Relaxed structures from a DFT study of Hf on Bi's site in BiSbTe3 (P2/m)

They can include metastable forms and reference structures, such as a clean host or a free molecule. Learned potentials proposed many of the starting structures, and made any amorphous part.

A periodic cell (9 Bi, 1 Hf, 10 Sb and 30 Te atoms, charge +1), relaxed in r2SCAN+rVV10:
50
Lattice="-7.5259 8.6777 0.0044 5.0161 4.3389 10.3884 2.5098 8.6777 -10.3928" pbc="T T T"
Sb 1.291 10.839 -8.385
Bi -2.518 13.04 -8.364
Te -3.723 15.373 -6.809
Te 0.09 8.664 -6.692
Te 0.104 12.997 -6.701
Te -1.201 6.509 -3.761
Te -1.208 10.845 -3.765
Te 2.436 8.673 -3.696
Te -5.104 13.036 -3.689
Te 2.451 13.007 -3.698
Te -1.194 15.158 -3.725
Bi -2.485 8.669 -2.059
Sb 1.246 6.502 -1.97
Sb 1.234 10.807 -1.989
Sb -6.285 10.85 -2.044
Bi -2.487 13.027 -2.037
Bi 4.99 12.977 -2.045
Bi -2.509 17.335 -2.004
Sb 1.256 15.166 -1.941
Te 0 4.343 0.006
Te -0.005 8.683 -0.001
Te 3.759 10.854 0.006
Te -0.001 12.998 0.018
Te -3.763 15.172 0.02
Te 3.777 15.192 0.022
Te 0.008 17.352 -0.001
Te -3.847 6.618 0.079
Te -7.399 8.668 0.099
Te -3.828 10.731 0.1
Hf -5.028 8.679 1.821
Bi 2.509 4.332 2.042
Sb -1.254 6.483 1.974
Bi 2.478 8.68 2.043
Sb -1.243 10.873 2.005
Sb 6.274 10.863 1.992
Bi 2.492 13.041 2.047
Sb -1.235 15.207 2.005
Te -2.653 8.667 3.506
Te 1.329 1.992 3.61
Te 5.106 8.686 3.689
Te -2.423 13.014 3.709
Te 1.177 6.497 3.75
Te 1.178 10.839 3.768
Te 1.21 15.218 3.771
Te 3.801 6.526 6.626
Te -3.707 10.821 6.638
Te -0.109 8.667 6.7
Te -0.088 13.035 6.677
Bi 2.537 8.656 8.34
Sb -1.27 10.818 8.36

A periodic cell (19 Bi, 1 Hf, 20 Sb and 60 Te atoms, charge +1), relaxed in r2SCAN+rVV10:
100
Lattice="10.0357 4.3389 -10.3972 -2.5098 13.0166 10.3928 12.5419 4.3389 10.384" pbc="T T T"
Te 11.342 6.308 -6.82
Te 7.595 4.33 -6.691
Te 9.971 4.332 -3.683
Te 6.33 6.478 -3.739
Te 13.876 6.509 -3.743
Te 9.975 8.643 -3.683
Bi 5.049 4.352 -2.036
Sb 8.789 6.499 -1.981
Sb 16.282 6.483 -1.979
Bi 12.554 8.659 -2.01
Sb 8.759 10.825 -1.977
Te 7.514 4.324 0.024
Te 3.762 6.488 0.022
Te 11.286 6.502 0.009
Te 7.526 8.671 0.009
Te 15.057 8.68 0.014
Te 18.828 10.845 0.015
Te 11.287 10.855 0.005
Te 7.524 13.004 -0.011
Te 15.05 13.03 0.012
Te 3.69 2.043 0.1
Te 11.213 15.301 0.086
Te 7.665 17.348 0.092
Hf 10.021 17.345 1.809
Bi 2.507 4.327 2.038
Bi 10.02 4.331 2.046
Sb 6.286 6.508 2.013
Sb 13.815 6.505 2.005
Bi 10.022 8.675 2.042
Bi 17.545 8.67 2.041
Sb 6.288 10.847 2.001
Sb 13.809 10.837 2.009
Sb 21.345 10.831 1.997
Bi 10.028 13.012 2.027
Bi 17.548 13.012 2.043
Sb 6.284 15.192 1.995
Sb 13.792 15.174 1.999
Bi 2.501 8.666 2.05
Te 12.373 17.351 3.505
Te 8.833 15.37 3.569
Te 5.088 4.345 3.705
Te 5.088 8.687 3.705
Te 12.61 8.677 3.699
Te 5.095 13.035 3.688
Te 12.607 13.014 3.696
Te 20.147 12.995 3.687
Te 1.189 6.487 3.764
Te 8.719 6.514 3.768
Te 16.238 6.502 3.761
Te 16.235 10.844 3.765
Te 8.719 10.864 3.758
Te 16.21 15.187 3.75
Te 11.361 6.502 6.642
Te 3.835 10.845 6.638
Te 11.358 10.843 6.643
Te 3.832 15.172 6.64
Te 11.36 15.181 6.639
Te 18.876 15.16 6.637
Te 7.476 4.341 6.725
Te 3.832 6.512 6.662
Te -0.073 8.666 6.713
Te 7.461 8.673 6.717
Te 14.983 8.664 6.707
Te 7.471 13.024 6.703
Te 14.981 13.001 6.707
Te 14.962 17.348 6.699
Bi 2.536 13.011 8.33
Bi 10.022 4.332 8.355
Sb 6.274 6.521 8.435
Sb 13.781 6.516 8.353
Bi 2.538 8.654 8.351
Bi 10.049 8.69 8.373
Sb -1.276 10.825 8.366
Sb 13.775 10.85 8.415
Sb 6.277 10.86 8.406
Bi 10.052 13.021 8.364
Bi 17.563 13.016 8.373
Sb 6.273 15.176 8.409
Sb 13.778 15.178 8.394
Bi 10.047 17.345 8.363
Bi 17.558 17.336 8.362
Te 12.543 8.668 10.398
Te 8.777 10.843 10.398
Te 5.011 13.016 10.395
Te 12.544 13.006 10.401
Te 8.777 15.183 10.398
Te 16.304 15.175 10.394
Te 12.544 17.351 10.397
Te 16.321 19.52 10.401
Sb 11.305 10.841 12.388
Bi 7.503 13.012 12.423
Sb 3.762 15.19 12.386
Sb 11.296 15.175 12.405
Bi 15.036 17.348 12.428
Te 10.093 13.011 14.089
Te 6.178 15.179 14.146
Te 10.099 17.352 14.089
Te 13.729 15.18 14.153
Te 8.844 15.175 17.032
Te 12.476 17.345 17.067

A periodic cell (20 Bi, 20 Sb and 60 Te atoms), relaxed in r2SCAN+rVV10:
100
Lattice="10.0357 4.3389 -10.3972 -2.5098 13.0166 10.3928 12.5419 4.3389 10.384" pbc="T T T"
Te 7.593 4.342 -6.706
Te 11.222 6.512 -6.642
Te 6.34 6.505 -3.759
Te 13.866 6.505 -3.763
Te 9.969 4.336 -3.696
Te 9.969 8.675 -3.696
Bi 5.03 4.339 -2.034
Sb 8.77 6.507 -2
Sb 16.296 6.507 -2.005
Bi 12.556 8.678 -2.038
Sb 8.77 10.846 -2
Te 0 0 0
Te 3.763 2.169 -0.002
Te 7.526 4.339 -0.004
Te 3.763 6.508 -0.002
Te 11.289 6.508 -0.007
Te 7.526 8.678 -0.004
Te 15.052 8.678 -0.009
Te 11.289 10.847 -0.006
Te 7.526 13.017 -0.004
Bi 2.495 4.339 2.029
Bi 10.022 4.339 2.025
Sb 6.282 6.51 1.991
Sb 13.808 6.51 1.987
Bi 2.496 8.678 2.029
Bi 10.022 8.678 2.025
Bi 17.547 8.678 2.02
Sb 6.282 10.849 1.991
Sb 13.808 10.849 1.987
Sb 21.334 10.849 1.983
Bi 10.021 13.017 2.025
Bi 17.547 13.017 2.021
Sb 6.282 15.188 1.991
Sb 13.808 15.188 1.987
Bi 10.021 17.355 2.025
Te 5.083 4.342 3.687
Te 16.238 6.512 3.746
Te 5.083 8.681 3.687
Te 12.609 8.681 3.683
Te 16.238 10.85 3.746
Te 5.083 13.02 3.687
Te 12.609 13.02 3.683
Te 20.135 13.02 3.678
Te 16.238 15.189 3.746
Te 12.609 17.358 3.683
Te 1.186 6.512 3.755
Te 8.712 6.512 3.75
Te 8.712 10.85 3.75
Te 8.712 15.189 3.75
Te 3.83 6.505 6.634
Te 11.356 6.505 6.629
Te 3.83 10.844 6.634
Te 11.356 10.844 6.629
Te 3.83 15.183 6.634
Te 11.356 15.183 6.629
Te 18.882 15.183 6.625
Te 7.459 4.336 6.697
Te -0.067 8.675 6.701
Te 7.459 8.675 6.697
Te 14.985 8.675 6.692
Te 7.459 13.013 6.697
Te 14.985 13.013 6.692
Te 14.985 17.352 6.692
Bi 10.046 4.339 8.355
Sb 6.26 6.507 8.393
Sb 13.786 6.507 8.388
Bi 2.52 8.678 8.359
Bi 10.046 8.678 8.355
Sb -1.266 10.846 8.397
Sb 6.26 10.846 8.393
Sb 13.786 10.845 8.388
Bi 2.52 13.017 8.359
Bi 10.046 13.017 8.355
Bi 17.572 13.017 8.35
Sb 6.26 15.184 8.393
Sb 13.786 15.184 8.388
Bi 10.046 17.356 8.355
Bi 17.572 17.356 8.35
Te 8.779 6.508 10.386
Te 5.016 8.678 10.388
Te 12.542 8.678 10.384
Te 1.253 10.847 10.391
Te 8.779 10.847 10.386
Te 5.016 13.017 10.388
Te 12.542 13.017 10.384
Te 8.779 15.186 10.386
Te 16.305 15.186 10.382
Te 12.542 17.356 10.384
Te 16.305 19.525 10.382
Sb 11.298 10.849 12.38
Bi 7.512 13.017 12.418
Sb 3.772 15.187 12.384
Sb 11.298 15.188 12.38
Bi 15.038 17.355 12.413
Te 10.099 13.02 14.076
Te 6.202 15.19 14.143
Te 13.728 15.19 14.139
Te 10.099 17.359 14.075
Te 8.846 15.183 17.022
Te 12.475 17.352 17.085

A periodic cell (9 Bi, 1 Hf, 10 Sb and 30 Te atoms, charge +1), relaxed in HSE06:
50
Lattice="-7.5259 8.6777 0.0044 5.0161 4.3389 10.3884 2.5098 8.6777 -10.3928" pbc="T T T"
Sb 1.302 10.844 -8.391
Bi -2.517 13.047 -8.374
Te -3.72 15.38 -6.849
Te 0.097 8.663 -6.732
Te 0.102 12.995 -6.736
Te -1.199 6.511 -3.722
Te 2.426 8.673 -3.658
Te -1.199 10.838 -3.725
Te 2.446 13.017 -3.653
Te -1.192 15.146 -3.677
Te -5.117 13.022 -3.648
Sb 1.247 6.499 -1.965
Bi -2.484 8.665 -2.047
Sb -6.28 10.842 -2.034
Sb 1.238 10.8 -1.981
Bi -2.484 13.023 -2.029
Bi 4.978 12.974 -2.034
Bi -2.511 17.331 -1.989
Sb 1.257 15.169 -1.928
Te -0.006 4.348 0.006
Te -0.004 8.684 -0.006
Te 3.767 10.852 0.001
Te 0 12.998 0.013
Te -3.765 15.17 0.017
Te 3.77 15.191 0.023
Te 0.014 17.346 -0.002
Te -3.849 6.622 0.085
Te -7.395 8.67 0.1
Te -3.828 10.726 0.101
Hf -5.032 8.683 1.787
Bi 2.505 4.324 2.027
Sb -1.263 6.49 1.978
Bi 2.478 8.686 2.03
Sb -1.25 10.876 2.007
Sb 6.283 10.875 1.99
Bi 2.491 13.044 2.03
Sb -1.236 15.211 2.002
Te -2.66 8.676 3.465
Te 1.327 1.986 3.575
Te 1.177 6.499 3.706
Te 5.11 8.688 3.652
Te 1.177 10.848 3.727
Te -2.424 13.013 3.671
Te 1.204 15.211 3.727
Te 3.809 6.525 6.666
Te -0.103 8.669 6.748
Te -3.705 10.825 6.679
Te -0.09 13.038 6.703
Bi 2.545 8.648 8.35
Sb -1.27 10.817 8.36

A periodic cell (9 Bi, 1 Hf, 10 Sb and 30 Te atoms, net moment 1 μB), relaxed in HSE06:
50
Lattice="-7.5259 8.6777 0.0044 5.0161 4.3389 10.3884 2.5098 8.6777 -10.3928" pbc="T T T"
Sb 1.303 10.842 -8.402
Bi -2.509 13.041 -8.382
Te 0.116 12.984 -6.758
Te -3.695 15.376 -6.846
Te 0.096 8.654 -6.736
Te -1.191 6.502 -3.718
Te -1.18 10.838 -3.721
Te -1.179 15.15 -3.668
Te 2.442 8.681 -3.643
Te -5.106 13.028 -3.634
Te 2.457 13.024 -3.644
Bi -2.474 8.666 -2.057
Sb 1.256 6.491 -1.956
Sb -6.275 10.827 -2.017
Sb 1.259 10.8 -1.97
Bi -2.47 13.024 -2.033
Bi 4.977 12.981 -2.036
Bi -2.503 17.338 -1.982
Sb 1.254 15.171 -1.9
Te -0.004 4.339 -0.001
Te -0.003 8.681 -0.009
Te 3.776 10.845 0.013
Te 0.003 12.993 0.021
Te -3.763 15.162 0.016
Te 3.784 15.187 0.031
Te 0.02 17.344 0.004
Te -3.838 6.617 0.069
Te -7.382 8.671 0.09
Te -3.833 10.715 0.085
Hf -5.021 8.671 1.789
Sb -1.249 6.474 1.941
Bi 2.512 4.318 2.019
Bi 2.474 8.679 2.021
Sb -1.26 10.865 2.005
Sb 6.287 10.878 1.996
Bi 2.49 13.035 2.027
Sb -1.233 15.21 1.994
Te -2.658 8.647 3.458
Te 1.335 1.983 3.564
Te 5.113 8.685 3.638
Te 1.176 6.488 3.689
Te 1.168 10.839 3.716
Te -2.423 13.005 3.666
Te 1.215 15.214 3.72
Te 3.8 6.517 6.675
Te -3.709 10.82 6.686
Te -0.093 13.037 6.716
Te -0.118 8.673 6.767
Bi 2.536 8.653 8.343
Sb -1.278 10.818 8.376

A periodic cell (9 Bi, 1 Hf, 10 Sb and 30 Te atoms, charge +1), relaxed in DD-RSH-CAM:
50
Lattice="-7.5259 8.6777 0.0044 5.0161 4.3389 10.3884 2.5098 8.6777 -10.3928" pbc="T T T"
Sb 1.301 10.842 -8.386
Bi -2.515 13.045 -8.362
Te -3.722 15.383 -6.826
Te 0.099 8.661 -6.707
Te 0.104 12.993 -6.711
Te -1.201 6.513 -3.752
Te -1.206 10.84 -3.755
Te 2.425 8.675 -3.683
Te -5.12 13.025 -3.672
Te 2.442 13.018 -3.68
Te -1.195 15.149 -3.705
Bi -2.488 8.667 -2.059
Sb 1.247 6.501 -1.971
Sb -6.284 10.844 -2.039
Sb 1.237 10.806 -1.989
Bi -2.489 13.021 -2.041
Bi 4.982 12.977 -2.047
Bi -2.51 17.332 -2.002
Sb 1.255 15.17 -1.936
Te -0.003 4.346 0.005
Te -0.005 8.683 -0.003
Te 3.764 10.854 0.002
Te 0 12.998 0.014
Te -3.764 15.169 0.019
Te 3.772 15.192 0.024
Te 0.013 17.347 -0.001
Te -3.85 6.62 0.085
Te -7.398 8.667 0.102
Te -3.824 10.728 0.103
Hf -5.03 8.682 1.805
Bi 2.507 4.324 2.04
Sb -1.26 6.488 1.983
Bi 2.481 8.685 2.043
Sb -1.246 10.876 2.01
Sb 6.28 10.869 1.994
Bi 2.494 13.042 2.044
Sb -1.235 15.207 2.007
Te -2.657 8.675 3.482
Te 1.333 1.984 3.603
Te 1.18 6.498 3.738
Te 5.111 8.685 3.678
Te -2.421 13.011 3.697
Te 1.181 10.845 3.758
Te 1.208 15.211 3.758
Te 3.805 6.525 6.635
Te -0.103 8.669 6.724
Te -3.706 10.824 6.65
Te -0.091 13.04 6.679
Bi 2.54 8.652 8.338
Sb -1.269 10.819 8.356

A periodic cell (9 Bi, 1 Hf, 10 Sb and 30 Te atoms, net moment 1 μB), relaxed in DD-RSH-CAM:
50
Lattice="-7.5259 8.6777 0.0044 5.0161 4.3389 10.3884 2.5098 8.6777 -10.3928" pbc="T T T"
Sb 1.302 10.839 -8.397
Bi -2.508 13.041 -8.369
Te -3.694 15.38 -6.824
Te 0.098 8.654 -6.712
Te 0.117 12.982 -6.733
Te -1.188 10.839 -3.751
Te -1.196 6.503 -3.748
Te 2.441 8.683 -3.669
Te -5.111 13.03 -3.657
Te 2.453 13.026 -3.669
Te -1.182 15.152 -3.697
Bi -2.478 8.668 -2.069
Sb 1.255 6.494 -1.963
Sb -6.28 10.83 -2.021
Sb 1.258 10.807 -1.978
Bi -2.475 13.022 -2.046
Bi 4.982 12.983 -2.049
Bi -2.502 17.338 -1.997
Sb 1.254 15.173 -1.908
Te -0.001 4.336 -0.003
Te -0.004 8.681 -0.007
Te 3.774 10.848 0.013
Te 0.003 12.993 0.021
Te -3.763 15.161 0.019
Te 3.784 15.188 0.032
Te 0.018 17.346 0.005
Te -3.839 6.614 0.068
Te -7.385 8.668 0.092
Te -3.829 10.717 0.085
Hf -5.018 8.672 1.806
Sb -1.248 6.471 1.946
Bi 2.514 4.317 2.033
Bi 2.477 8.678 2.035
Sb -1.257 10.863 2.009
Sb 6.285 10.871 2
Bi 2.493 13.033 2.041
Sb -1.232 15.206 2
Te -2.657 8.646 3.474
Te 1.343 1.979 3.592
Te 1.181 6.487 3.721
Te 5.115 8.682 3.664
Te 1.173 10.837 3.747
Te -2.42 13.003 3.691
Te 1.22 15.214 3.751
Te 3.795 6.517 6.643
Te -0.118 8.674 6.744
Te -3.712 10.819 6.656
Te -0.094 13.039 6.692
Bi 2.532 8.657 8.332
Sb -1.278 10.822 8.373
